Relaxed point defects in In4Ga2O9 (Cmcm)

Each is one defect in a periodic cell, named by the atoms that it adds and removes. Nearby atoms may have rearranged, and its site needn't be the most stable one. Unless it was free, the lattice is the bulk crystal's, which may come from another functional.

O in place of one In atom (Ga12In23O55, charge -2, atomic moments summing to 0.9 μB), loosely relaxed in r2SCAN:
90
Lattice="-10.1207 0 0 -5.0604 -8.767 0 0 0 12.2764" pbc="T T T"
In -5.055 -2.932 0.002
In -10.11 -0.1 0.01
In -8.4 -8.736 0.087
In -10.111 -5.799 0.069
In -8.392 -2.91 0.111
In -13.396 -5.815 0.228
O -11.699 -6.891 1.037
O -8.386 -6.731 1.048
O -6.729 -3.974 1.005
O -10.16 -3.828 1.005
O -3.372 -3.815 1.007
O -5.088 -0.98 0.98
O -1.737 -1.024 1.033
O -8.349 -0.933 1.038
O -5.188 -6.35 1.355
O -5.387 -7.596 1.794
O -13.288 -5.77 2.811
O -8.354 -8.647 2.961
O -10.117 -5.844 3.049
Ga -6.684 -3.998 3.046
O -5.061 -3.092 3.019
O -8.121 -2.861 2.971
O -11.896 -8.648 3.14
Ga -11.779 -6.749 3.103
Ga -8.45 -6.746 3.077
Ga -3.439 -4.006 3.117
In -10.124 -3.585 3.088
O -10.118 -1.227 3.094
Ga -8.341 -0.992 3.093
In -5.063 -1 3.086
Ga -1.777 -0.982 3.078
O -2.007 -2.856 3.208
O -6.969 -5.743 3.418
O -8.559 -6.897 5.115
O -4.966 -6.883 5.137
O -11.795 -6.768 5.102
O -3.441 -3.953 5.127
O -6.711 -3.768 5.141
O -8.367 -0.971 5.114
O -1.773 -0.897 5.102
O -10.09 -3.843 5.168
O -5.028 -0.991 5.181
In -6.729 -5.865 5.773
In -1.743 -2.903 6.03
In -11.815 -8.736 6.103
In -5.054 -8.74 6.068
In -8.417 -8.743 6.229
In -13.511 -5.885 6.158
In -10.121 -5.801 6.152
In -8.375 -2.901 6.204
In -5.061 -2.922 6.224
O -10.152 -1.91 7.099
O -10.164 -7.787 7.175
O -6.731 -7.738 7.212
O -8.375 -4.901 7.169
O -5.11 -4.897 7.152
O -11.819 -4.822 7.198
O -3.352 -1.958 7.238
O -13.442 -7.833 7.27
O -6.717 -1.853 7.274
Ga -8.435 -4.849 9.149
O -8.299 -2.978 9.114
Ga -13.494 -7.768 9.238
In -10.108 -7.771 9.236
Ga -6.724 -7.768 9.164
O -13.344 -5.912 9.189
O -10.119 -5.673 9.16
Ga -11.803 -4.855 9.203
In -5.053 -4.886 9.215
O -5.049 -2.78 9.221
In -10.114 -1.934 9.176
Ga -6.736 -1.931 9.238
Ga -3.364 -1.931 9.228
O -3.217 -0.048 9.194
O -5.049 -8.607 9.275
O -1.804 -2.985 9.297
O -6.898 -5.91 9.397
O -6.883 -0.043 9.45
O -11.8 -4.897 11.231
O -8.522 -4.782 11.185
O -6.749 -2.001 11.22
O -3.398 -1.892 11.198
O -10.045 -7.757 11.304
O -6.685 -7.794 11.287
O -13.592 -7.693 11.341
O -5.009 -4.926 11.313
O -10.08 -1.977 11.271
In -6.847 -5.79 12.087
In -11.817 -8.754 12.196
In -1.733 -2.918 12.203

Ga in place of one O atom (Ga13In24O53, charge +1), relaxed in r2SCAN:
90
Lattice="-10.1207 0 0 -5.0604 -8.767 0 0 0 12.2764" pbc="T T T"
In -10.104 -5.829 0
In -5.048 -2.936 0.047
In -6.771 -0.005 0.038
In -6.786 -5.827 0.076
In -10.09 -0.012 0.09
O -12.014 -6.642 0.765
O -3.297 -4.172 0.779
O -10.12 -3.906 1
O -5.014 -0.958 0.952
O -8.447 -6.85 1.059
O -4.762 -6.68 1.139
O -6.767 -3.878 1.059
O -8.413 -0.991 1.074
O -1.706 -0.984 1.062
Ga -13.28 -5.736 1.911
O -11.906 -8.719 2.992
O -10.209 -6.07 3.034
O -6.946 -5.754 3.005
O -5.081 -3.023 2.952
O -1.934 -2.896 3.034
O -10.145 -0.205 3.026
Ga -8.496 -6.818 3.063
In -10.196 -3.939 3.082
Ga -6.768 -3.869 3.077
Ga -8.422 -0.988 3.088
In -5.034 -0.952 3.058
Ga -1.716 -1.031 3.063
O -8.282 -8.68 3.157
In -5.254 -6.919 3.179
O -8.366 -2.871 3.169
Ga -11.836 -6.924 3.441
Ga -3.503 -3.866 3.405
O -8.453 -6.765 5.077
O -6.686 -3.899 5.061
O -1.66 -1.01 5.074
O -8.416 -0.903 5.082
O -5.017 -6.793 5.186
O -10.187 -3.93 5.17
O -5.084 -0.982 5.17
O -11.82 -6.822 5.282
O -3.395 -3.898 5.252
In -8.4 -8.752 6.043
In -8.406 -2.915 6.008
In -6.801 -5.831 6.166
In -1.699 -2.882 6.242
In -0.01 -0.012 6.179
In -13.489 -5.848 6.285
In -10.078 -5.825 6.275
In -5.088 -2.87 6.259
In -6.761 -0.039 6.275
O -10.067 -7.821 7.143
O -5.089 -4.873 7.14
O -10.057 -1.959 7.119
O -13.519 -7.783 7.239
O -6.767 -7.798 7.178
O -11.83 -4.861 7.227
O -8.399 -4.787 7.195
O -6.811 -1.986 7.225
O -3.373 -1.872 7.224
O -5.088 -8.634 9.146
O -10.076 -5.72 9.061
Ga -11.73 -4.814 9.131
O -1.79 -2.94 9.107
O -6.85 -0.074 9.134
Ga -13.508 -7.853 9.168
In -10.086 -7.806 9.223
Ga -6.731 -7.789 9.215
O -6.909 -5.946 9.17
Ga -8.43 -4.863 9.221
In -5.159 -4.823 9.18
O -5.051 -2.741 9.156
In -10.087 -1.945 9.216
Ga -6.746 -1.941 9.248
Ga -3.354 -1.928 9.224
O -13.378 -5.902 9.3
O -8.289 -3.002 9.323
O -3.201 -0.059 9.4
O -11.614 -4.772 11.041
O -13.529 -7.925 11.135
O -8.431 -4.9 11.219
O -5.171 -4.87 11.246
O -3.364 -2.018 11.224
O -6.714 -1.931 11.227
O -10.156 -7.766 11.308
O -6.627 -7.733 11.313
O -10.113 -1.926 11.307
In -13.405 -5.837 11.518
In -8.4 -2.924 12.209
In -3.325 -0.007 12.193
In -11.799 -2.927 12.261

Ga in place of one O atom (Ga13In24O53, charge +3), loosely relaxed in r2SCAN:
90
Lattice="-10.1207 0 0 -5.0604 -8.767 0 0 0 12.2764" pbc="T T T"
In -11.819 -2.95 0.03
In -8.425 -2.947 0.026
In -10.122 -0.144 0.011
In -6.791 -0.011 0.049
In -3.332 -0.012 0.046
In -10.12 -5.874 0.124
O -6.628 -3.978 0.855
O -3.489 -3.986 0.874
O -5.062 -1.085 0.925
O -11.888 -6.805 1.022
O -8.354 -6.805 1.021
O -10.121 -3.898 1.034
O -8.444 -1.024 1.08
O -1.681 -1.024 1.079
Ga -5.067 -4.82 1.431
O -11.906 -8.724 3.009
O -8.345 -8.726 3.01
In -5.066 -6.806 3.046
O -10.124 -6.02 2.956
O -5.064 -3.35 2.983
O -8.285 -2.864 3.024
O -1.839 -2.862 3.022
In -5.066 -1.095 2.996
O -10.126 -0.102 2.97
Ga -11.787 -6.851 3.076
Ga -8.461 -6.851 3.075
In -10.122 -3.922 3.113
Ga -8.431 -0.97 3.091
Ga -1.698 -0.971 3.093
O -13.282 -5.74 3.204
O -6.968 -5.736 3.195
Ga -6.839 -3.91 3.398
Ga -3.285 -3.911 3.389
O -11.768 -6.868 5.079
O -8.474 -6.866 5.078
O -5.064 -6.827 5.128
O -5.062 -1.097 5.076
O -8.445 -0.996 5.062
O -1.68 -0.996 5.062
O -10.122 -3.927 5.193
O -6.747 -3.858 5.24
O -3.377 -3.855 5.235
In -13.45 -5.896 6.099
In -6.791 -5.897 6.108
In -6.756 -0.026 6.083
In -3.366 -0.026 6.081
In -0.001 -0.001 6.134
In -10.121 -5.898 6.198
In -8.433 -2.924 6.244
In -1.691 -2.926 6.244
In -5.06 -2.911 6.274
O -10.118 -7.883 7.124
O -5.057 -4.922 7.13
O -10.122 -1.925 7.134
O -13.493 -7.797 7.189
O -6.748 -7.798 7.191
O -11.84 -4.924 7.2
O -8.402 -4.924 7.2
O -6.733 -1.911 7.234
O -3.389 -1.912 7.236
Ga -13.505 -7.825 9.136
Ga -6.732 -7.824 9.139
O -10.119 -5.75 9.109
O -8.311 -3.013 9.122
O -1.806 -3.013 9.122
O -5.058 -8.638 9.199
In -10.117 -7.821 9.228
Ga -11.764 -4.878 9.159
Ga -8.474 -4.877 9.157
In -5.055 -4.921 9.164
In -10.119 -1.966 9.228
Ga -6.787 -1.924 9.178
Ga -3.332 -1.926 9.179
O -6.892 -0.053 9.274
O -3.221 -0.056 9.277
O -13.329 -5.957 9.389
O -6.904 -5.953 9.385
O -5.06 -2.782 9.362
O -11.658 -4.806 11.164
O -8.583 -4.805 11.16
O -6.87 -1.914 11.176
O -3.254 -1.919 11.179
O -13.596 -7.866 11.299
O -6.647 -7.866 11.296
O -10.12 -7.811 11.337
O -5.056 -4.988 11.274
O -10.122 -2.014 11.295
In -5.063 -2.785 11.814
In -13.281 -5.885 11.879
In -6.96 -5.884 11.873

Ga in place of one O atom (Ga13In24O53, charge +5), loosely relaxed in r2SCAN:
90
Lattice="-10.1207 0 0 -5.0604 -8.767 0 0 0 12.2764" pbc="T T T"
In -10.121 -5.863 0.057
In -8.409 -2.964 0.064
In -1.714 -2.963 0.058
In -10.121 -0.186 0.087
O -6.547 -4.013 0.753
O -3.584 -4.015 0.762
O -5.065 -1.087 0.88
O -11.913 -6.802 1.029
O -8.329 -6.797 1.029
O -10.124 -3.913 1.041
O -8.38 -1.047 1.088
O -1.741 -1.048 1.088
Ga -5.069 -4.593 1.689
O -6.511 -5.658 2.826
O -3.603 -5.666 2.83
O -10.123 -0.131 2.794
In -5.067 -1.033 2.943
Ga -11.835 -6.839 2.963
Ga -8.414 -6.84 2.961
O -10.123 -6.044 2.979
O -8.236 -2.937 2.98
O -1.893 -2.933 2.983
O -11.925 -8.713 3.088
O -8.33 -8.715 3.079
In -10.126 -3.935 3.107
O -5.065 -3.258 3.069
Ga -8.407 -1.025 3.066
Ga -1.722 -1.022 3.065
In -5.061 -7.015 3.485
Ga -3.303 -3.918 3.54
Ga -6.827 -3.918 3.55
O -11.959 -6.705 4.914
O -8.279 -6.706 4.909
O -5.06 -1.096 5.037
O -8.498 -0.998 5.038
O -1.625 -0.995 5.033
O -10.12 -3.872 5.174
O -6.746 -3.909 5.341
O -3.379 -3.911 5.333
O -5.06 -6.839 5.444
In -11.831 -8.763 5.933
In -8.409 -8.763 5.937
In -10.121 -5.852 6.038
In -13.432 -5.885 6.337
In -6.808 -5.886 6.338
In -8.434 -2.912 6.318
In -5.059 -2.859 6.34
In -1.688 -2.912 6.305
In -10.12 -0.032 6.347
O -10.118 -7.804 6.946
O -13.38 -7.85 7.223
O -6.856 -7.848 7.223
O -11.76 -4.927 7.207
O -8.482 -4.932 7.208
O -5.059 -4.863 7.204
O -10.124 -1.954 7.186
O -3.385 -1.851 7.222
O -6.732 -1.847 7.221
O -5.058 -8.628 9.092
In -10.116 -7.812 9.114
O -8.311 -3.013 9.054
O -1.805 -3.013 9.069
Ga -13.477 -7.845 9.189
Ga -6.76 -7.845 9.191
O -10.121 -5.766 9.177
Ga -11.742 -4.876 9.168
Ga -8.498 -4.875 9.168
In -5.057 -4.946 9.213
Ga -6.785 -1.925 9.175
Ga -3.332 -1.927 9.176
In -10.118 -1.973 9.286
O -13.299 -5.968 9.352
O -6.937 -5.967 9.352
O -5.058 -2.797 9.361
O -6.849 -0.053 9.356
O -3.264 -0.057 9.35
O -11.667 -4.79 11.173
O -8.579 -4.786 11.168
O -6.887 -1.959 11.155
O -3.238 -1.958 11.16
O -13.624 -7.885 11.311
O -6.621 -7.887 11.31
O -10.118 -7.774 11.311
O -5.06 -5.137 11.257
O -10.119 -2.022 11.335
In -6.958 -5.882 11.848
In -5.063 -2.839 11.76
In -13.286 -5.883 11.86
In -6.772 -0.035 12.218
In -3.351 -0.035 12.225

Ga in place of one O atom (Ga13In24O53, charge +2, atomic moments summing to 0.8 μB), loosely relaxed in r2SCAN:
90
Lattice="-10.1207 0 0 -5.0604 -8.767 0 0 0 12.2764" pbc="T T T"
In -10.097 -5.832 0.001
In -5.053 -2.938 0.043
In -6.772 -0.012 0.03
In -6.784 -5.83 0.074
In -10.093 -0.016 0.09
O -12.01 -6.649 0.777
O -3.299 -4.17 0.824
O -10.122 -3.908 1.001
O -5.022 -0.963 0.96
O -8.443 -6.85 1.061
O -4.761 -6.679 1.148
O -6.76 -3.881 1.064
O -8.411 -0.989 1.078
O -1.711 -0.982 1.064
Ga -13.277 -5.75 1.889
O -11.912 -8.702 2.991
O -10.202 -6.062 3.016
O -6.94 -5.76 3.005
O -5.07 -3.034 2.966
O -1.919 -2.888 3.031
O -10.149 -0.197 3.017
Ga -8.491 -6.821 3.06
In -10.182 -3.931 3.081
Ga -6.766 -3.877 3.078
Ga -8.429 -0.984 3.087
In -5.041 -0.954 3.056
Ga -1.718 -1.021 3.064
O -8.293 -8.683 3.16
In -5.257 -6.921 3.186
O -8.355 -2.865 3.172
Ga -11.798 -6.92 3.441
Ga -3.476 -3.838 3.403
O -8.46 -6.763 5.07
O -6.687 -3.904 5.056
O -1.66 -1.008 5.071
O -8.42 -0.897 5.074
O -5.021 -6.794 5.191
O -10.186 -3.93 5.164
O -3.393 -3.909 5.239
O -5.091 -0.982 5.158
O -11.831 -6.813 5.265
In -8.404 -8.752 6.039
In -8.408 -2.913 6.006
In -6.808 -5.832 6.173
In -1.696 -2.88 6.247
In -0.014 -0.014 6.191
In -13.494 -5.846 6.29
In -10.078 -5.82 6.278
In -5.092 -2.87 6.255
In -6.766 -0.039 6.273
O -10.077 -7.817 7.136
O -5.089 -4.868 7.138
O -10.057 -1.959 7.12
O -13.515 -7.781 7.237
O -6.776 -7.798 7.178
O -11.831 -4.863 7.225
O -8.401 -4.787 7.196
O -6.81 -1.983 7.219
O -3.378 -1.876 7.216
O -5.089 -8.635 9.139
O -10.079 -5.719 9.069
Ga -11.732 -4.814 9.133
O -1.793 -2.94 9.104
O -6.851 -0.074 9.136
Ga -13.509 -7.854 9.166
In -10.09 -7.805 9.219
Ga -6.733 -7.791 9.218
O -6.907 -5.945 9.17
Ga -8.43 -4.864 9.222
In -5.158 -4.824 9.177
O -5.052 -2.742 9.159
In -10.088 -1.947 9.216
Ga -6.747 -1.941 9.245
Ga -3.357 -1.931 9.224
O -13.377 -5.903 9.301
O -8.289 -3.002 9.327
O -3.208 -0.062 9.404
O -11.628 -4.773 11.049
O -13.531 -7.924 11.133
O -8.427 -4.902 11.22
O -5.157 -4.87 11.247
O -3.365 -2.026 11.234
O -6.713 -1.933 11.226
O -10.156 -7.77 11.31
O -6.627 -7.735 11.311
O -10.113 -1.928 11.309
In -13.406 -5.843 11.516
In -8.399 -2.928 12.204
In -3.326 -0.008 12.191
In -11.798 -2.925 12.269

Ga in place of one O atom (Ga13In24O53, charge +4, atomic moments summing to 0.7 μB), loosely relaxed in r2SCAN:
90
Lattice="-10.1207 0 0 -5.0604 -8.767 0 0 0 12.2764" pbc="T T T"
In -1.703 -2.951 0.039
In -8.426 -2.946 0.036
In -10.122 -0.163 0.04
In -6.78 -0.02 0.003
In -3.345 -0.021 0.006
In -10.122 -5.866 0.068
O -6.599 -3.992 0.774
O -3.544 -4.006 0.812
O -5.065 -1.107 0.907
O -11.886 -6.808 1.025
O -8.351 -6.803 1.02
O -10.124 -3.904 1.033
O -8.415 -1.028 1.081
O -1.708 -1.029 1.08
Ga -5.091 -4.665 1.579
O -10.125 -0.113 2.894
O -11.914 -8.711 3.043
O -8.337 -8.709 3.035
Ga -11.811 -6.831 3.019
Ga -8.425 -6.826 3.01
O -10.119 -6.018 2.983
O -13.41 -5.721 3.044
O -6.815 -5.701 3.015
O -5.071 -3.361 3.023
O -8.256 -2.889 2.995
O -1.875 -2.888 2.991
In -5.065 -1.055 2.97
In -10.126 -3.915 3.104
Ga -8.416 -0.988 3.073
Ga -1.714 -0.988 3.073
In -5.056 -6.878 3.239
Ga -6.853 -3.903 3.522
Ga -3.28 -3.911 3.497
O -11.842 -6.8 5.014
O -8.383 -6.794 5.003
O -5.059 -1.118 5.049
O -8.465 -1.007 5.047
O -1.657 -1.005 5.042
O -10.12 -3.89 5.178
O -5.061 -6.827 5.26
O -6.748 -3.888 5.323
O -3.379 -3.888 5.305
In -6.761 -0.012 6.013
In -3.355 -0.011 6.009
In -10.118 -5.88 6.097
In -13.438 -5.902 6.236
In -6.798 -5.904 6.245
In -10.119 -0.022 6.203
In -11.803 -2.919 6.283
In -8.441 -2.916 6.297
In -5.057 -2.888 6.335
O -10.113 -7.853 7.034
O -13.45 -7.834 7.202
O -6.787 -7.836 7.204
O -11.788 -4.927 7.203
O -8.452 -4.933 7.206
O -5.056 -4.907 7.171
O -10.125 -1.928 7.162
O -6.731 -1.875 7.228
O -3.383 -1.879 7.227
O -8.311 -3.015 9.081
O -1.805 -3.016 9.095
O -5.057 -8.631 9.162
Ga -13.492 -7.836 9.163
In -10.116 -7.822 9.167
Ga -6.744 -7.839 9.165
O -10.122 -5.761 9.163
Ga -11.754 -4.883 9.164
Ga -8.488 -4.881 9.163
In -5.054 -4.945 9.19
Ga -6.786 -1.924 9.179
Ga -3.33 -1.928 9.179
O -5.059 -2.792 9.348
In -10.119 -1.965 9.253
O -6.873 -0.054 9.305
O -3.24 -0.06 9.305
O -13.311 -5.967 9.352
O -6.925 -5.964 9.354
O -11.676 -4.798 11.172
O -8.578 -4.794 11.162
O -6.879 -1.929 11.162
O -3.248 -1.936 11.169
O -13.608 -7.866 11.307
O -6.638 -7.872 11.301
O -10.118 -7.801 11.318
O -5.058 -5.058 11.25
O -10.123 -2.014 11.307
In -5.065 -2.822 11.768
In -13.295 -5.878 11.895
In -6.954 -5.879 11.865

In in place of one O atom (Ga12In25O53, charge +1), loosely relaxed in r2SCAN:
90
Lattice="-10.1207 0 0 -5.0604 -8.767 0 0 0 12.2764" pbc="T T T"
In -5.043 -2.935 0.03
In -6.76 -0.006 0.029
In -6.777 -5.842 0.079
In -10.097 -0.011 0.086
O -11.967 -6.68 0.679
O -3.305 -4.11 0.673
O -4.997 -0.958 0.938
O -10.131 -3.912 1.004
O -8.446 -6.854 1.063
O -4.932 -6.765 1.121
O -6.765 -3.874 1.065
O -8.404 -0.999 1.072
O -1.716 -0.988 1.058
In -13.298 -5.73 2.03
O -11.886 -8.75 2.983
O -10.22 -6.08 3.042
O -6.972 -5.737 3.026
O -5.101 -2.986 2.96
O -1.949 -2.896 3.047
In -5.004 -0.931 3.048
O -10.143 -0.252 3.027
Ga -8.509 -6.805 3.057
In -10.208 -3.945 3.088
Ga -6.768 -3.86 3.084
Ga -8.41 -0.999 3.087
Ga -1.716 -1.048 3.056
O -8.256 -8.663 3.182
In -5.36 -6.993 3.193
O -8.376 -2.88 3.207
Ga -11.789 -6.991 3.527
Ga -3.539 -3.782 3.506
O -8.461 -6.753 5.085
O -6.668 -3.894 5.064
O -1.654 -1.015 5.082
O -8.405 -0.885 5.079
O -5.02 -6.796 5.184
O -10.201 -3.934 5.174
O -5.082 -0.979 5.174
O -11.798 -6.835 5.34
O -3.4 -3.864 5.319
In -8.397 -8.746 6.036
In -8.406 -2.911 5.97
In -6.801 -5.823 6.172
In -10.126 -0.012 6.189
In -13.495 -5.849 6.296
In -10.067 -5.815 6.317
In -5.096 -2.857 6.308
In -1.686 -2.872 6.29
In -6.76 -0.045 6.317
O -10.055 -7.827 7.146
O -5.09 -4.882 7.145
O -10.032 -1.957 7.117
O -13.528 -7.775 7.247
O -6.763 -7.793 7.17
O -11.837 -4.865 7.228
O -8.387 -4.763 7.192
O -6.829 -1.99 7.229
O -3.373 -1.85 7.228
O -10.064 -5.716 9.02
O -5.09 -8.637 9.132
Ga -11.718 -4.806 9.122
O -1.777 -2.929 9.061
O -5.052 -2.747 9.121
O -6.854 -0.074 9.113
Ga -13.513 -7.852 9.174
In -10.083 -7.804 9.214
Ga -6.733 -7.791 9.216
O -6.912 -5.947 9.153
Ga -8.422 -4.861 9.22
In -5.16 -4.833 9.18
In -10.072 -1.942 9.212
Ga -3.351 -1.918 9.209
O -13.368 -5.897 9.296
Ga -6.745 -1.943 9.25
O -8.285 -3.003 9.351
O -3.205 -0.052 9.375
O -11.578 -4.754 11.014
O -13.543 -7.92 11.126
O -8.423 -4.905 11.217
O -5.176 -4.891 11.237
O -3.358 -2 11.18
O -6.7 -1.926 11.219
O -10.132 -7.775 11.282
O -6.646 -7.748 11.279
O -10.101 -1.924 11.305
In -13.377 -5.822 11.497
In -11.791 -2.909 12.236
In -8.391 -2.93 12.207
In -3.321 -0.009 12.161
In -10.086 -5.837 12.263

In in place of one O atom (Ga12In25O53, charge +3), loosely relaxed in r2SCAN:
90
Lattice="-10.1207 0 0 -5.0604 -8.767 0 0 0 12.2764" pbc="T T T"
In -8.406 -2.941 0.008
In -1.714 -2.942 0.007
In -10.121 -0.105 0.132
In -10.123 -5.862 0.161
O -11.912 -6.803 1.005
O -8.334 -6.805 1.004
O -6.631 -4.024 1.012
O -3.493 -4.028 1.013
O -10.122 -3.87 1.022
O -5.062 -0.977 0.957
O -8.377 -1.024 1.07
O -1.744 -1.025 1.069
In -5.066 -5.484 1.352
O -10.124 -6.03 2.908
O -10.125 -0.269 2.855
Ga -11.848 -6.814 3.027
Ga -8.404 -6.817 3.026
In -5.066 -0.982 3.033
O -11.94 -8.685 3.059
O -8.312 -8.688 3.056
O -6.742 -5.806 3.103
O -3.389 -5.803 3.105
In -10.125 -3.921 3.092
O -5.064 -3.112 3.063
O -8.28 -2.896 3.064
O -1.85 -2.895 3.061
Ga -8.394 -1.024 3.076
Ga -1.735 -1.024 3.079
Ga -6.747 -3.898 3.25
Ga -3.382 -3.898 3.252
In -5.065 -7.105 3.456
O -11.82 -6.769 5.021
O -8.425 -6.77 5.021
O -5.061 -1.004 5.114
O -8.481 -0.937 5.071
O -1.642 -0.937 5.072
O -10.122 -3.905 5.162
O -6.736 -3.896 5.155
O -3.387 -3.894 5.156
O -5.061 -6.883 5.416
In -11.822 -8.75 6.045
In -8.42 -8.75 6.049
In -10.121 -5.847 6.149
In -8.412 -2.893 6.144
In -1.708 -2.894 6.147
In -13.43 -5.836 6.186
In -6.813 -5.836 6.187
In -5.06 -2.885 6.226
In -10.121 -0.021 6.408
O -10.12 -7.804 7.076
O -5.059 -4.878 7.146
O -13.387 -7.769 7.235
O -6.852 -7.767 7.235
O -11.82 -4.86 7.198
O -8.423 -4.859 7.198
O -10.118 -1.997 7.157
O -6.759 -1.9 7.192
O -3.359 -1.9 7.193
O -5.058 -8.628 9.015
O -10.119 -5.733 9.095
Ga -11.747 -4.843 9.141
Ga -8.491 -4.842 9.14
Ga -13.474 -7.841 9.168
In -10.118 -7.802 9.184
Ga -6.763 -7.84 9.17
In -5.057 -4.877 9.177
O -8.297 -2.986 9.192
O -1.814 -2.985 9.19
O -5.056 -2.78 9.205
Ga -6.747 -1.944 9.174
Ga -3.366 -1.944 9.173
In -10.116 -1.964 9.257
O -6.856 -0.082 9.316
O -3.26 -0.083 9.315
O -13.312 -5.937 9.393
O -6.924 -5.934 9.39
O -13.601 -7.915 11.224
O -6.643 -7.915 11.221
O -11.623 -4.787 11.16
O -8.62 -4.786 11.159
O -6.77 -1.99 11.21
O -3.348 -1.99 11.21
O -10.121 -7.756 11.309
O -5.06 -4.967 11.271
O -10.12 -1.946 11.326
In -13.227 -5.912 11.753
In -7.016 -5.912 11.75
In -5.06 -2.855 12.151
In -6.768 -0.03 12.242
In -3.355 -0.031 12.242

In in place of one O atom (Ga12In25O53, charge +5), loosely relaxed in r2SCAN:
90
Lattice="-10.1207 0 0 -5.0604 -8.767 0 0 0 12.2764" pbc="T T T"
In -11.817 -2.94 0.005
In -8.43 -2.939 -0.001
In -6.775 -0.025 0.028
In -3.349 -0.024 0.03
In -10.12 -5.849 0.085
In -10.122 -0.168 0.067
O -6.688 -3.961 0.701
O -3.434 -3.956 0.737
O -5.063 -1.076 0.916
O -11.905 -6.784 1.024
O -8.333 -6.781 1.023
O -10.122 -3.891 1.03
O -8.411 -1.046 1.088
O -1.713 -1.042 1.086
In -5.07 -4.888 1.497
O -10.123 -0.149 2.815
O -6.593 -5.752 2.898
O -3.539 -5.76 2.893
O -11.924 -8.711 3.015
O -8.33 -8.711 3.013
Ga -11.841 -6.839 2.989
Ga -8.407 -6.838 2.988
O -10.124 -6.043 2.973
O -5.069 -3.274 3.018
O -8.233 -2.927 3.038
O -1.889 -2.921 3.039
In -5.067 -1.05 2.984
In -10.123 -3.928 3.089
Ga -8.4 -1.025 3.067
Ga -1.729 -1.02 3.066
Ga -6.794 -3.922 3.503
Ga -3.332 -3.921 3.473
In -5.067 -7.069 3.557
O -11.934 -6.739 4.945
O -8.308 -6.738 4.946
O -1.634 -0.96 5.047
O -5.062 -1.083 5.061
O -8.489 -0.964 5.051
O -10.12 -3.88 5.156
O -6.728 -3.928 5.308
O -3.394 -3.928 5.285
O -5.062 -6.819 5.492
In -11.823 -8.762 6.018
In -8.418 -8.762 6.017
In -10.12 -5.859 6.042
In -1.692 -2.904 6.241
In -13.428 -5.866 6.338
In -6.812 -5.869 6.348
In -8.432 -2.902 6.251
In -5.058 -2.884 6.314
In -10.12 -0.028 6.381
O -10.119 -7.801 6.983
O -13.393 -7.819 7.241
O -6.845 -7.821 7.243
O -11.766 -4.899 7.193
O -8.476 -4.9 7.196
O -5.055 -4.858 7.249
O -10.124 -1.97 7.167
O -6.722 -1.882 7.224
O -3.396 -1.885 7.221
O -5.058 -8.624 9.088
O -10.12 -5.769 9.11
Ga -11.726 -4.86 9.139
Ga -8.515 -4.859 9.139
O -8.307 -3.003 9.087
O -1.809 -3.003 9.09
Ga -13.477 -7.847 9.199
In -10.117 -7.81 9.16
Ga -6.759 -7.848 9.202
Ga -6.783 -1.925 9.185
Ga -3.334 -1.928 9.185
In -5.054 -4.943 9.274
In -10.119 -1.971 9.255
O -6.85 -0.053 9.278
O -3.264 -0.058 9.276
O -13.305 -5.951 9.391
O -6.928 -5.948 9.386
O -5.059 -2.825 9.444
O -11.598 -4.778 11.123
O -8.648 -4.779 11.117
O -6.879 -1.891 11.152
O -3.246 -1.897 11.155
O -13.604 -7.896 11.297
O -6.64 -7.895 11.293
O -10.119 -7.773 11.332
O -10.122 -1.991 11.302
O -5.053 -5.213 11.406
In -13.186 -5.892 11.779
In -7.054 -5.89 11.766
In -5.063 -2.773 11.8

In in place of one O atom (Ga12In25O53, charge -1), loosely relaxed in r2SCAN:
90
Lattice="-10.1207 0 0 -5.0604 -8.767 0 0 0 12.2764" pbc="T T T"
In -5.098 -8.73 0.012
In -11.874 -8.754 0.114
In -1.726 -2.878 0.078
In -6.825 -5.838 0.169
O -10.082 -3.938 0.817
O -3.485 -3.86 0.8
O -5.063 -0.999 0.862
O -8.566 -6.892 1.012
O -11.866 -6.767 1.016
O -5.003 -6.796 1.018
O -6.773 -3.797 0.992
O -8.517 -0.999 1.087
O -1.717 -0.922 1.089
In -4.294 -3.701 2.694
In -9.819 -3.925 2.839
O -7.061 -5.852 2.857
O -11.7 -2.876 2.887
O -11.849 -8.725 2.953
Ga -11.771 -6.867 2.991
Ga -8.523 -6.912 3.033
In -4.982 -1.141 3.043
In -5.041 -6.588 3.108
O -10.128 -5.99 3.074
Ga -6.719 -4.042 3.126
Ga -1.646 -0.976 3.082
Ga -8.429 -0.908 3.053
O -8.293 -8.719 3.219
O -13.027 -5.473 3.152
O -8.166 -2.811 3.213
O -10.124 -0.021 3.185
Ga -12.144 -4.174 4.152
O -10.465 -4.002 5.025
O -11.884 -6.822 5.092
O -8.443 -6.773 5.093
O -6.755 -3.955 5.12
O -1.723 -1.125 5.111
O -8.422 -0.948 5.056
O -5.099 -6.74 5.186
O -5.164 -0.975 5.195
O -3.354 -3.826 5.343
In -8.448 -8.765 6.002
In -8.423 -2.904 6.03
In -0.045 -0.007 5.998
In -10.158 -5.883 6.115
In -11.879 -8.756 6.209
In -5.146 -2.873 6.219
In -6.836 -5.867 6.281
In -3.411 -5.905 6.317
In -1.77 -2.836 6.633
O -10.122 -7.786 7.105
O -8.562 -4.779 7.148
O -10.035 -1.94 7.109
O -6.78 -7.886 7.155
O -13.59 -7.839 7.211
O -5.101 -4.819 7.157
O -6.828 -1.988 7.227
O -11.816 -4.936 7.257
O -3.536 -1.841 7.287
O -6.948 -5.931 8.966
O -1.828 -2.954 9.003
O -6.915 -0.055 9.066
O -5.106 -8.59 9.237
Ga -13.535 -7.797 9.233
In -10.164 -7.785 9.179
Ga -6.782 -7.785 9.192
O -13.416 -5.919 9.2
Ga -11.839 -4.865 9.227
Ga -8.477 -4.864 9.184
In -5.137 -4.887 9.22
In -10.111 -1.899 9.223
Ga -6.801 -1.921 9.18
Ga -3.414 -1.891 9.236
O -10.149 -5.687 9.267
O -8.339 -3.004 9.302
O -3.278 -0.022 9.286
O -5.107 -2.761 9.357
O -13.499 -7.817 11.211
O -10.221 -7.808 11.248
O -6.753 -7.714 11.229
O -8.386 -4.933 11.173
O -11.858 -4.796 11.166
O -3.291 -1.925 11.16
O -6.84 -1.827 11.156
O -5.179 -4.923 11.269
O -10.183 -1.908 11.297
In -5.124 -2.86 11.972
In -10.153 -5.863 12.12
In -8.415 -2.917 12.119
In -8.437 -8.75 12.187
In -3.387 -5.839 12.162
